Relaxed structures: amorphous SiO2/HfO2 with an oxide layer of 50% Nd and 50% Ta

Each slab has the added oxide between SiO2 below and HfO2 above. Learned potentials melted, quenched and relaxed it. DFT then relaxed only its middle, for up to 12 steps.

A slab (Hf24Nd4O112Si24Ta4), relaxed in r2SCAN:
168
Lattice="10.5 0 0 0 10.5 0 0 0 30" pbc="T T F"
O 2.17 0.05 5.444
O 9.89 1.242 5.403
O 4.675 0.869 5.469
O 7.197 1.579 5.646
O 4.207 8.718 5.805
O 5.341 3.475 5.924
Si 0.76 0.581 6.096
Si 3.661 10.243 6.073
Si 5.706 1.906 6.189
O 4.379 6.017 6.183
O 2.787 3.875 6.285
Si 8.631 1.666 6.396
Si 4.265 4.461 6.638
Si 4.683 7.5 6.795
O 0.191 9.733 6.803
O 1.183 1.843 7.021
O 8.65 3.185 6.985
O 0.354 4.46 6.954
O 6.298 7.531 7.057
Si 1.56 3.396 7.233
O 8.454 5.859 7.36
O 8.646 0.603 7.638
Si 9.352 4.511 7.589
O 3.704 10.429 7.699
O 5.608 1.663 7.806
Si 7.62 7.162 7.944
O 8.622 8.437 7.941
Si 9.533 9.768 7.945
O 3.813 7.754 8.151
O 4.452 4.374 8.262
Si 4.726 0.668 8.729
O 2.054 3.38 8.778
O 9.582 4.357 9.185
Si 3.166 4.443 9.307
O 2.389 5.882 9.254
O 6.958 6.838 9.399
O 10.268 9.787 9.366
Si 3.072 7.329 9.501
O 5.695 10.095 9.535
O 3.999 1.527 9.894
O 2.014 8.433 10.016
O 4.303 7.078 10.532
Si 0.777 9.368 10.547
Si 9.989 3.925 10.676
Si 5.929 6.873 10.653
O 0.765 2.906 10.769
O 3.711 4.271 10.812
O 1.327 0.261 11.126
Si 5.972 9.834 11.134
O 6.056 5.39 11.328
Si 4.174 1.525 11.523
O 8.847 3.068 11.48
O 10.292 5.283 11.5
O 6.259 8.261 11.454
O 10.463 8.572 11.68
O 7.231 0.125 11.76
Si 1.253 1.738 11.778
O 4.675 0.014 11.889
Si 4.954 4.291 11.868
O 5.316 2.655 11.971
O 2.797 1.966 12.23
O 0.198 1.818 13.005
Si 9.302 2.691 13.018
Si 10.304 5.494 13.135
Si 9.945 8.451 13.216
Si 7.654 0.144 13.345
O 4.651 4.666 13.39
O 9.502 6.901 13.444
O 8.695 9.431 13.535
O 8.203 1.665 13.623
O 9.544 4.142 13.714
O 1.278 5.639 13.688
Nd 3.278 6.461 14.136
O 0.553 8.991 14.241
O 6.492 10.44 14.424
O 3.104 8.813 14.509
O 4.112 0.971 14.823
Nd 5.531 2.813 14.84
O 5.325 7.519 14.867
Hf 4.838 9.583 15.328
O 7.598 3.537 15.517
Ta 1.699 9.617 15.694
O 3.417 3.3 15.775
O 1.448 0.961 15.955
O 7.563 6.626 16.147
O 3.597 6.228 16.339
Ta 3.251 1.677 16.589
Ta 5.391 6.76 16.636
Ta 8.114 4.819 16.699
O 9.934 5.083 16.65
O 3.364 9.96 16.705
O 0.632 8.752 16.939
O 5.184 1.615 17.083
O 5.946 4.989 17.114
O 5.834 8.644 17.064
Nd 8.588 8.435 17.154
Nd 1.392 4.868 17.885
O 2.493 2.501 18.226
O 7.896 4.061 18.471
O 1.974 6.951 18.748
O 9.737 7.34 18.702
O 7.329 10.145 18.66
O 4.774 6.811 18.765
O 7.247 6.935 18.806
O 10.447 3.238 18.879
O 2.009 10.293 18.944
O 9.986 10.377 18.855
Hf 5.952 1.395 19.016
O 4.773 10.252 19.043
O 5.157 3.311 19.143
Hf 0.864 8.585 19.186
Hf 0.847 1.473 19.269
Hf 6.117 5.108 19.28
Hf 6.013 8.601 19.294
O 2.43 4.823 20.019
O 7.636 1.766 20.11
Hf 8.957 3.518 20.283
Hf 3.302 6.74 20.315
Hf 3.561 3.251 20.425
Hf 8.71 6.865 20.42
Hf 8.647 10.405 20.357
Hf 3.362 10.271 20.475
O 2.282 1.639 20.697
O 7.524 5.102 20.689
O 2.271 8.504 20.709
O 7.521 8.647 20.679
O 4.849 1.479 20.834
O 10.029 5.208 20.816
O 10.048 1.583 20.867
O 4.774 5.169 20.874
O 4.753 8.486 20.865
O 10.078 8.619 20.861
O 3.652 3.344 22.517
O 8.903 3.338 22.512
O 8.896 6.848 22.513
O 3.645 6.853 22.52
O 8.893 10.348 22.511
O 3.643 10.351 22.517
O 0.93 3.345 22.705
O 6.179 3.346 22.705
O 0.923 6.847 22.712
O 6.171 6.848 22.714
O 0.921 10.348 22.712
O 6.171 10.347 22.713
Hf 5.058 1.598 23
Hf 10.308 1.597 22.997
Hf 5.063 5.095 23.001
Hf 10.314 5.093 22.996
Hf 5.056 8.599 23.006
Hf 10.308 8.598 22.998
Hf 2.396 3.345 24.099
Hf 7.647 3.342 24.096
Hf 2.394 6.848 24.102
Hf 7.646 6.845 24.098
Hf 2.392 10.349 24.102
Hf 7.644 10.346 24.098
O 1.244 1.601 24.526
O 3.687 1.598 24.474
O 6.496 1.599 24.526
O 8.937 1.592 24.471
O 1.25 5.095 24.525
O 3.69 5.096 24.47
O 6.502 5.094 24.526
O 8.941 5.092 24.464
O 1.244 8.598 24.525
O 3.685 8.603 24.478
O 6.497 8.597 24.528
O 8.937 8.598 24.468

A slab (Hf24Nd4O112Si24Ta4), relaxed in r2SCAN:
168
Lattice="10.5 0 0 0 10.5 0 0 0 30" pbc="T T F"
O 2.688 8.373 5.383
O 5.634 8.903 5.422
O 8.114 7.74 5.48
O 8.917 5.226 5.715
O 0.233 7.231 5.704
O 9.83 2.774 5.927
O 7.098 3.295 6.131
O 2.514 5.866 6.052
Si 9.237 6.753 6.143
Si 4.132 8.754 6.084
O 1.936 1.716 6.203
Si 1.753 7.309 6.23
Si 7.04 8.724 6.226
O 4.581 2.198 6.392
Si 8.638 3.799 6.428
O 4.945 4.82 6.373
O 7.721 10.191 6.446
O 3.812 10.216 6.692
O 10.269 0.332 6.799
Si 0.407 1.832 6.754
Si 5.612 3.394 6.796
Si 3.354 1.25 6.904
Si 3.883 5.871 6.948
O 4.424 7.41 6.972
Si 8.854 0.055 7.558
O 6.888 8.104 7.748
O 9.16 6.843 7.766
O 1.863 7.658 7.849
O 8.757 3.938 8.055
O 0.353 2.418 8.293
O 8.46 1.379 8.408
O 5.71 3.415 8.401
O 3.043 1.366 8.472
O 3.432 5.638 8.503
Si 8.254 7.881 8.62
O 9.001 9.326 8.603
Si 9.342 2.672 8.886
Si 2.546 6.866 9.128
O 3.485 7.936 9.887
Si 3.59 1.222 9.992
Si 5.641 3.559 10.008
O 7.888 7.245 10.046
O 1.364 6.456 10.134
O 4.5 10.347 10.074
O 5.836 5.202 10.338
O 4.343 2.63 10.404
O 9.507 2.987 10.43
O 6.839 2.844 10.819
Si 4.441 8.868 10.787
O 2.303 1.033 10.931
Si 6.623 6.507 10.93
O 5.76 7.892 11.004
O 10.369 10.441 11.443
O 6.889 0.216 11.467
Si 1.029 6.578 11.739
Nd 8.505 9.22 11.708
O 9.877 6.822 11.923
Si 1.106 0.78 11.978
Si 6.959 1.712 12.008
Si 9.632 2.864 12.029
O 7.431 6.117 12.278
O 1.623 7.983 12.309
O 3.937 9.149 12.29
O 0.585 2.281 12.473
O 1.488 5.288 12.481
O 8.518 1.851 12.606
O 9.366 4.299 12.733
Si 8.935 5.899 12.936
Si 2.574 8.979 13.134
O 1.801 10.46 13.249
O 6.112 2.159 13.31
O 7.582 8.713 13.684
Nd 0.951 4.308 14.418
O 9.206 6.193 14.464
O 2.879 8.665 14.669
O 3.003 3.443 14.875
O 4.5 6.035 15
Hf 6.783 2.256 15.168
O 1.47 6.366 15.3
O 0.436 2.146 15.426
Ta 7.864 9.336 15.388
O 9.681 9.625 15.413
O 6.796 0.382 15.635
Ta 3.226 6.929 15.809
Nd 1.394 0.002 15.86
O 8.435 2.654 16.089
O 5.521 3.153 16.316
Ta 3.657 3.369 16.546
Nd 10.139 6.945 16.612
O 10.429 4.53 16.668
O 2.923 1.678 16.937
O 7.602 8.215 16.871
Ta 10.127 2.725 17.03
O 2.949 5.075 17.135
O 1.172 8.646 17.197
O 3.78 7.995 17.265
O 0.533 1.005 17.783
O 8.961 2.652 18.721
O 0.968 3.297 18.74
O 1.061 6.562 18.733
O 9.04 7.098 18.725
Hf 2.41 8.25 18.734
O 3.586 3.201 18.805
O 6.129 10.332 18.77
Hf 2.187 1.533 18.954
Hf 7.482 8.438 18.994
O 3.12 10.21 18.956
O 8.65 10.19 18.955
O 6.521 3.458 19.235
Hf 2.2 4.949 19.216
O 6.609 6.316 19.229
O 3.534 6.526 19.228
Hf 7.348 1.392 19.311
Si 7.002 4.885 19.914
O 0.722 8.639 20.222
Hf 10.16 6.843 20.306
Hf 4.693 10.19 20.325
Hf 10.06 3.14 20.369
O 5.971 8.496 20.411
O 0.652 1.361 20.452
Hf 4.731 3.151 20.504
Hf 4.915 6.794 20.546
Hf 9.978 10.18 20.466
O 0.543 4.947 20.596
O 5.875 1.426 20.695
O 8.458 4.816 20.661
O 3.366 1.496 20.814
O 8.587 1.441 20.924
O 3.276 4.684 20.935
O 8.671 8.417 20.875
O 3.497 8.454 20.868
O 5.832 4.918 21.067
O 4.496 3.171 22.54
O 9.747 3.164 22.542
O 4.502 6.664 22.54
O 9.751 6.666 22.539
O 4.501 10.162 22.543
O 9.75 10.163 22.542
O 1.971 3.164 22.737
O 7.221 3.165 22.736
O 1.977 6.667 22.732
O 7.226 6.666 22.739
O 1.974 10.165 22.737
O 7.225 10.164 22.733
Hf 3.087 1.415 23.026
Hf 8.339 1.415 23.026
Hf 3.09 4.916 23.024
Hf 8.338 4.915 23.025
Hf 3.094 8.416 23.026
Hf 8.343 8.415 23.027
Hf 0.501 3.164 24.126
Hf 5.751 3.165 24.123
Hf 0.508 6.665 24.121
Hf 5.755 6.665 24.126
Hf 0.505 10.163 24.125
Hf 5.758 10.163 24.124
O 4.461 1.421 24.495
O 6.901 1.413 24.549
O 9.71 1.416 24.499
O 1.652 4.915 24.547
O 4.458 4.918 24.5
O 9.711 4.918 24.496
O 1.658 8.413 24.549
O 4.466 8.414 24.5
O 9.717 8.416 24.499
O 1.651 1.414 24.553
O 6.9 4.914 24.55
O 6.907 8.416 24.551

A slab (Hf24Nd4O112Si24Ta4), relaxed in r2SCAN:
168
Lattice="10.5 0 0 0 10.5 0 0 0 30" pbc="T T F"
O 8.064 9.692 5.374
O 6.904 7.275 5.615
O 8.141 2.042 5.815
O 1.685 6.778 5.885
O 9.667 7.594 5.889
O 1.143 9.414 5.879
O 4.306 6.373 6.011
Si 8.178 8.204 6.079
O 1.596 1.596 6.193
O 2.412 4.269 6.253
Si 8.206 0.493 6.369
Si 0.683 7.931 6.413
Si 2.838 5.842 6.539
O 10.346 3.455 6.568
Si 5.647 7.048 6.667
Si 0.858 0.258 6.761
Si 1.409 3.101 6.826
O 9.749 0.4 6.883
Si 8.802 3.103 6.892
O 8.108 4.556 7.067
O 5.395 8.51 7.397
O 6.993 0.261 7.464
O 7.948 8.412 7.7
O 6.148 6.028 7.816
O 0.767 7.976 8.043
O 2.857 6.079 8.133
Si 6.639 9.309 8.132
O 8.52 2.298 8.288
O 1.36 10.481 8.284
O 1.627 2.932 8.413
Si 7.375 5.182 8.384
Si 0.899 9.18 9.134
O 6.852 3.969 9.318
O 7.988 6.321 9.433
Si 7.594 2.552 9.605
Si 2.934 5.571 9.689
O 6.648 8.844 9.688
Si 2.169 2.771 9.889
O 6.505 1.431 9.968
O 3.245 3.979 9.98
O 2.269 9.119 10.069
O 10.15 9.427 10.101
O 2.75 1.337 10.247
O 1.429 5.76 10.239
Si 7.327 7.505 10.412
O 3.924 6.377 10.65
O 8.686 2.719 10.798
O 4.605 10.21 10.907
Si 2.995 10.339 10.877
O 0.954 3.004 10.989
Si 5.845 0.715 11.32
O 9.802 5.05 11.442
O 6.272 6.854 11.428
O 8.421 8.073 11.445
Si 9.924 3.423 11.51
Si 0.624 5.987 11.599
Si 9.854 8.785 11.588
O 0.38 7.534 11.761
O 5.293 4.486 11.897
Si 4.944 6.087 11.906
O 5.036 1.927 12.093
O 7.028 0.102 12.155
O 2.261 10.377 12.332
Si 5.326 3.269 12.925
O 10.024 9.725 12.86
O 10.027 3.035 13.047
O 1.386 5.51 13.014
O 4.426 6.408 13.38
Nd 1.85 2.812 13.47
O 6.625 3.239 13.883
O 3.925 9.396 13.987
O 4.17 3.319 14.137
Ta 2.102 9.691 14.144
Nd 8.143 10.385 14.068
O 1.412 7.891 14.26
Si 1.117 6.329 14.466
O 5.955 0.651 14.691
O 1.732 0.98 14.715
Nd 8.675 4.01 14.759
O 10.216 5.848 15.081
O 9.118 1.616 15.187
O 0.858 3.309 15.468
Nd 4.452 5.687 15.54
O 6.95 5.929 15.542
O 6.949 8.846 15.51
O 2.106 5.708 15.644
Hf 5.556 2.374 15.664
Hf 5.006 9.645 15.669
O 0.318 9.948 16.095
O 2.842 9.452 16.158
Hf 0.19 1.549 16.364
O 7.256 3.092 16.408
Ta 7.094 7.326 16.708
O 4.962 7.705 16.688
O 4.897 0.783 16.88
O 4.627 3.741 16.859
Ta 0.73 4.776 16.934
O 9.426 4.219 17.022
Si 1.6 9.877 17.12
O 8.867 7.408 17.239
O 1.669 0.867 17.722
O 1.494 3.522 18.045
O 9.467 1.732 18.065
Ta 8.135 2.983 18.128
O 0.777 6.099 18.332
O 6.443 6.316 18.32
O 1.316 8.807 18.306
O 6.333 9.145 18.416
O 3.753 5.771 18.534
O 6.394 2.359 18.696
Hf 5.172 0.597 18.894
Hf 4.734 7.598 18.916
Hf 9.988 7.878 18.853
Hf 4.628 3.859 18.962
O 3.826 9.562 19.1
O 9.149 9.611 19.242
O 3.777 1.958 19.316
O 8.416 4.296 19.419
Hf 1.822 2.462 19.961
Hf 2.082 5.749 20.038
Hf 7.301 5.75 20.145
O 8.569 7.314 20.144
Hf 7.461 9.181 20.136
Hf 2.143 9.219 20.183
O 3.153 4.061 20.299
O 3.256 7.451 20.318
O 5.833 4.398 20.45
O 1.245 0.552 20.522
O 0.768 7.623 20.534
O 6.01 7.553 20.547
O 6.205 0.282 20.552
O 0.74 4.08 20.57
O 2.008 2.298 22.217
O 7.264 2.295 22.225
O 2.013 5.794 22.217
O 7.264 5.788 22.222
O 2.008 9.291 22.216
O 7.258 9.298 22.224
O 4.734 2.294 22.41
O 9.985 2.298 22.421
O 4.737 5.794 22.419
O 9.985 5.798 22.414
O 4.732 9.297 22.419
O 9.978 9.294 22.409
Hf 0.594 0.544 22.697
Hf 5.849 0.546 22.708
Hf 0.599 4.048 22.702
Hf 5.851 4.043 22.705
Hf 0.598 7.548 22.699
Hf 5.847 7.546 22.705
Hf 3.261 2.294 23.801
Hf 8.512 2.295 23.812
Hf 3.261 5.793 23.805
Hf 8.514 5.795 23.807
Hf 3.258 9.294 23.804
Hf 8.512 9.294 23.806
O 1.962 0.544 24.17
O 4.403 0.549 24.229
O 7.215 0.549 24.184
O 9.657 0.54 24.225
O 1.963 4.05 24.18
O 4.405 4.04 24.224
O 7.215 4.044 24.183
O 9.659 4.05 24.23
O 1.965 7.546 24.174
O 4.406 7.544 24.23
O 7.217 7.544 24.175
O 9.659 7.547 24.227

A slab (Hf24Nd4O112Si24Ta4), relaxed in r2SCAN:
168
Lattice="10.5 0 0 0 10.5 0 0 0 30" pbc="T T F"
O 3.106 8.949 5.366
O 0.48 10.253 5.395
O 5.95 8.423 5.517
O 4.925 0.256 5.846
Si 4.584 9.181 6.044
O 8.492 9.428 5.954
O 8.967 1.576 6.095
Si 1.683 9.349 6.089
O 7.892 6.78 6.192
Si 9.61 0.079 6.273
Si 7.364 8.308 6.361
O 0.907 7.991 6.482
O 6.48 2.259 6.609
O 8.209 4.13 6.785
O 10.202 5.732 6.904
Si 8.014 2.541 7.017
Si 5.309 1.259 7.05
Si 8.597 5.654 7.136
O 3.987 2.076 7.419
O 2.145 10.183 7.401
Si 0.682 6.831 7.561
O 4.511 8.769 7.638
O 10.131 0.107 7.831
O 2.105 6.207 7.932
O 7.072 8.589 7.944
O 5.833 0.377 8.313
Si 1.116 0.447 8.394
O 1.533 2.036 8.379
O 8.243 2.182 8.589
Si 3.064 2.583 8.617
Si 5.747 9.278 8.583
O 3.358 4.165 8.685
O 8.265 6.064 8.686
O 0.012 7.313 8.965
Si 2.675 5.5 9.252
O 3.753 6.665 9.669
Si 9.183 6.843 9.777
O 1.197 10.264 9.837
O 5.506 8.69 10.037
O 3.413 1.928 10.08
Si 7.691 2.219 10.152
O 6.17 6.159 10.297
O 6.906 3.625 10.468
Si 4.984 7.226 10.511
O 8.818 8.261 10.513
O 6.59 1.082 10.607
O 2.073 5.15 10.718
O 9.398 5.772 10.964
O 8.938 1.95 11.175
Si 6.253 4.867 11.272
O 3.158 9.153 11.317
Si 1.721 9.854 11.276
Si 3.164 1.858 11.683
O 4.653 4.651 11.723
Si 2.999 4.724 12.032
Si 9.392 8.661 11.985
O 2.039 0.732 12.116
Si 6.011 0.881 12.123
O 4.689 7.416 12.132
O 0.554 9.019 12.069
O 4.614 1.686 12.349
O 2.469 3.184 12.277
O 7.234 5.404 12.456
Si 8.842 5.814 12.52
O 5.584 9.863 12.47
O 8.768 10.05 12.451
Si 8.802 1.184 12.646
Si 4.232 8.949 12.593
O 9.068 7.404 12.945
O 7.215 1.413 13.078
O 9.631 4.807 13.428
O 2.686 5.437 13.405
O 10.016 1.535 13.625
O 3.49 9.225 13.969
O 5.902 3.944 14.195
Nd 0.662 3.574 14.399
Nd 4.837 6.012 14.407
Nd 1.253 10.113 14.522
O 5.996 7.78 14.632
O 2.272 1.734 15.01
O 1.104 7.988 15.35
O 5.216 1.405 15.627
O 7.86 2.125 15.618
Ta 6.218 3.165 15.76
Nd 5.623 9.496 15.802
O 0.706 5.169 16.229
O 3.481 6.6 16.213
O 10.389 0.029 16.299
Ta 3.478 1.748 16.391
O 4.24 3.62 16.44
O 10.456 2.707 16.497
Ta 1.708 6.773 16.544
O 7.021 4.534 16.721
Ta 9.028 1.218 16.794
O 3.525 10.332 16.802
O 7.597 10.275 16.837
O 2.665 2.392 18.044
Hf 0.098 4.068 17.98
O 8.696 2.765 18.22
O 1.518 7.8 18.18
O 5.595 8.425 18.204
O 5.647 2.986 18.456
O 2.001 5.165 18.458
O 9.121 5.362 18.52
O 9.041 8.299 18.543
O 5.569 0.349 18.646
O 9.194 0.367 18.639
O 5.474 5.526 18.608
Hf 3.884 4.182 18.681
Hf 7.247 4.328 18.755
Hf 7.325 9.544 18.805
Hf 3.91 9.665 18.791
O 1.987 10.441 18.814
Hf 0.238 9.417 18.956
O 0.409 2.805 19.628
O 3.661 8.024 19.94
Hf 2.067 1.598 19.998
Hf 1.94 6.665 20.023
Hf 9.053 6.846 20.027
Hf 5.478 6.977 19.968
Hf 5.608 1.758 20.083
Hf 9.068 1.794 20.1
O 3.775 2.871 20.236
O 7.201 8.063 20.22
O 7.349 2.915 20.353
O 3.72 5.545 20.449
O 7.317 5.596 20.44
O 0.331 8.096 20.398
O 3.841 0.337 20.493
O 7.378 0.352 20.456
O 0.271 5.587 20.529
O 0.25 0.382 20.552
O 2.039 1.486 22.151
O 5.54 1.485 22.154
O 9.04 1.486 22.154
O 2.041 6.738 22.16
O 5.54 6.733 22.157
O 9.044 6.738 22.157
O 2.044 4.21 22.349
O 5.543 9.457 22.349
O 5.542 4.207 22.351
O 9.043 4.21 22.354
O 2.043 9.458 22.352
O 9.042 9.458 22.351
Hf 0.292 0.073 22.635
Hf 3.794 0.071 22.634
Hf 7.294 0.073 22.638
Hf 0.293 5.325 22.642
Hf 3.793 5.324 22.64
Hf 7.293 5.322 22.639
Hf 2.043 2.735 23.737
Hf 5.542 2.735 23.74
Hf 9.043 2.735 23.74
Hf 2.042 7.987 23.745
Hf 5.542 7.986 23.741
Hf 9.042 7.987 23.742
O 0.292 1.44 24.107
O 3.792 1.439 24.105
O 7.293 1.439 24.112
O 0.291 6.691 24.116
O 3.794 6.69 24.113
O 7.293 6.69 24.11
O 0.295 3.88 24.164
O 3.792 3.881 24.165
O 7.291 3.88 24.166
O 0.292 9.134 24.164
O 3.794 9.132 24.165
O 7.291 9.132 24.165

A slab (Hf24Nd4O112Si24Ta4), relaxed in r2SCAN:
168
Lattice="10.5 0 0 0 10.5 0 0 0 30" pbc="T T F"
O 5.563 3.87 5.428
O 8.309 4.967 5.442
O 2.836 3.386 5.662
O 0.028 6.51 5.702
O 0.514 9.245 5.817
O 0.252 3.848 5.925
O 1.137 1.319 6.12
Si 7.028 4.199 6.13
Si 9.777 5.136 6.164
O 6.629 0.207 6.322
O 9.182 0.542 6.341
O 7.637 2.713 6.338
Si 4.324 3.213 6.304
O 4.456 1.588 6.433
Si 1.472 2.885 6.399
Si 0.607 7.782 6.532
O 4.326 9.26 6.481
Si 0.201 0.11 6.653
Si 7.81 1.194 6.838
O 2.194 7.564 6.85
Si 5.103 0.162 6.874
O 6.644 5.121 7.425
Si 3.623 8.075 7.421
O 4.559 6.758 7.634
O 4.365 4.037 7.727
O 9.522 5.233 7.751
O 10.154 7.907 7.855
O 1.792 2.909 7.99
Si 5.218 5.362 8.193
O 0.399 10.289 8.274
O 7.838 1.337 8.44
O 5.194 0.178 8.482
O 3.38 8.829 8.846
Si 10.381 8.952 9.087
Si 1.843 2.046 9.317
O 8.254 3.695 9.257
Si 8.977 5.126 9.281
O 2.88 0.877 9.408
Si 4.014 10.19 9.457
O 7.964 6.345 9.697
Si 7.66 2.3 9.752
O 5.326 5.293 9.754
O 1.063 8.201 9.947
O 9.068 9.273 9.974
O 6.222 2.814 10.409
O 1.026 2.557 10.495
O 10.082 4.977 10.454
O 8.491 1.597 10.921
O 4.617 10.005 10.901
Si 5.746 4.282 10.96
Si 7.246 6.694 11.145
O 5.874 7.585 11.098
O 2.181 5.747 11.203
Si 1.787 7.426 11.239
O 3.284 7.968 11.491
Si 8.481 9.232 11.523
O 6.869 5.194 11.74
Si 4.747 8.6 11.749
O 4.364 4.11 11.755
O 8.347 7.638 11.918
Ta 0.279 3.955 11.969
O 7.128 9.953 11.968
Si 3.089 4.93 12.333
Si 8.992 1.214 12.429
O 0.774 7.63 12.41
O 9.586 10.132 12.401
O 10.162 2.293 12.646
O 2.027 3.781 12.835
O 4.953 9.032 13.273
O 10.176 4.834 13.389
O 7.961 1.383 13.637
O 3.526 5.756 13.62
Hf 6.299 10.495 13.903
Nd 10.409 8.165 14.312
O 2.182 9.848 14.417
O 5.501 1.816 14.586
O 8.616 6.932 14.86
O 1.395 6.586 15.039
Si 2.985 6.265 15.128
Si 3.497 9.186 15.239
Nd 1.044 4.037 15.307
O 3.859 7.619 15.306
O 7.415 9.835 15.327
O 0.261 1.814 15.389
O 4.812 10.114 15.529
Ta 1.407 0.42 15.997
O 2.833 1.747 15.988
Nd 8.552 1.304 16.06
O 3.055 4.99 16.2
O 10.301 9.799 16.171
Ta 4.782 1.632 16.312
O 6.781 5.155 16.413
O 9.744 4.769 16.464
Ta 8.367 6.093 16.451
O 2.675 9.451 16.626
O 6.465 1.249 17.07
O 4.722 3.117 17.589
O 8.518 7.744 17.612
Nd 6.437 9.417 17.605
O 1.217 0.383 18.032
O 8.47 2.823 17.978
O 1.222 3.076 17.976
O 8.483 0.101 18.132
O 4.349 0.45 18.051
O 4.545 8.23 18.146
O 1.238 5.531 18.219
Hf 2.968 4.375 18.329
O 4.739 5.496 18.312
O 1.281 8.277 18.317
Hf 6.41 4.343 18.355
Hf 10.082 9.375 18.423
O 8.259 5.35 18.454
Hf 10.046 4.175 18.566
Hf 2.991 9.37 18.651
Hf 8.223 1.524 19.606
O 6.598 7.992 19.63
Hf 4.809 1.571 19.692
Hf 1.292 1.69 19.66
O 3.101 2.788 19.68
O 6.456 2.791 19.666
Hf 4.793 6.94 19.722
Hf 1.254 6.839 19.756
Hf 8.209 6.881 19.78
O 9.882 8.009 19.908
O 10.035 2.706 19.97
O 10.116 0.183 20.077
O 6.477 0.297 20.067
O 2.952 5.45 20.118
O 3.013 7.972 20.142
O 2.946 0.272 20.178
O 6.471 5.48 20.165
O 10.066 5.461 20.196
O 1.248 1.373 21.805
O 4.753 1.371 21.805
O 8.251 1.375 21.806
O 1.257 6.624 21.819
O 4.756 6.623 21.819
O 8.258 6.628 21.825
O 1.252 4.097 22.01
O 4.755 4.096 22.007
O 8.254 4.1 22.014
O 1.256 9.344 22.002
O 4.754 9.342 22.003
O 8.255 9.346 22.011
Hf 3.004 5.212 22.299
Hf 6.504 5.214 22.304
Hf 10.005 5.215 22.306
Hf 3.005 10.46 22.285
Hf 6.504 10.46 22.289
Hf 10.006 10.462 22.287
Hf 1.251 2.622 23.393
Hf 4.753 2.622 23.392
Hf 8.251 2.622 23.395
Hf 1.258 7.877 23.4
Hf 4.755 7.875 23.401
Hf 8.257 7.879 23.407
O 3.003 1.329 23.757
O 6.501 1.327 23.762
O 10 1.327 23.762
O 3.002 3.769 23.823
O 6.501 3.769 23.826
O 10.002 3.768 23.828
O 3.008 6.58 23.774
O 6.505 6.58 23.779
O 10.013 6.581 23.782
O 3.006 9.025 23.821
O 6.503 9.024 23.823
O 10.009 9.025 23.821
